Relaxed structures from a DFT study of a 5-layer stack of WS2 in AbA BaB AcA CbC BcB stacking; sites lettered from the bottom, anions in capitals

They can include metastable forms, forms that only their symmetry keeps from distorting, and reference structures, such as a clean host or a free molecule. Many lattices were held, and may come from another functional.

A free-standing sheet (10 S and 5 W atoms), relaxed in r2SCAN+rVV10:
15
Lattice="2.7482 -1.5867 0 2.7482 1.5867 0 0 0 43" pbc="T T F"
S 0 0 7.424
W 1.832 0 8.989
S 0 0 10.554
S 1.832 0 13.689
W 0 0 15.254
S 1.832 0 16.819
S 0 0 19.936
W 3.664 0 21.5
S 0 0 23.065
S 3.664 0 26.182
W 1.832 0 27.746
S 3.664 0 29.311
S 1.832 0 32.446
W 3.664 0 34.011
S 1.832 0 35.576

A free-standing sheet (10 S and 5 W atoms), relaxed in rev-vdW-DF2:
15
Lattice="2.7455 -1.5851 0 2.7455 1.5851 0 0 0 43" pbc="T T F"
S 0 0 7.497
W 1.83 0 9.075
S 0 0 10.655
S 1.83 0 13.711
W 0 0 15.291
S 1.83 0 16.871
S 0 0 19.921
W 3.661 0 21.5
S 0 0 23.08
S 3.661 0 26.13
W 1.83 0 27.708
S 3.661 0 29.289
S 1.83 0 32.344
W 3.661 0 33.925
S 1.83 0 35.503

A free-standing sheet (10 S and 5 W atoms), relaxed in optB86b-vdW:
15
Lattice="2.7439 -1.5842 0 2.7439 1.5842 0 0 0 43" pbc="T T F"
S 0 0 7.459
W 1.829 0 9.038
S 0 0 10.618
S 1.829 0 13.694
W 0 0 15.274
S 1.829 0 16.855
S 0 0 19.921
W 3.659 0 21.5
S 0 0 23.08
S 3.659 0 26.146
W 1.829 0 27.725
S 3.659 0 29.306
S 1.829 0 32.381
W 3.659 0 33.962
S 1.829 0 35.541

A free-standing sheet (10 S and 5 W atoms), relaxed in LDA:
15
Lattice="2.7114 -1.5654 0 2.7114 1.5654 0 0 0 43" pbc="T T F"
S 0 0 7.781
W 1.808 0 9.346
S 0 0 10.913
S 1.808 0 13.861
W 0 0 15.428
S 1.808 0 16.994
S 0 0 19.935
W 3.615 0 21.5
S 0 0 23.067
S 3.615 0 26.007
W 1.808 0 27.572
S 3.615 0 29.139
S 1.808 0 32.087
W 3.615 0 33.654
S 1.808 0 35.218
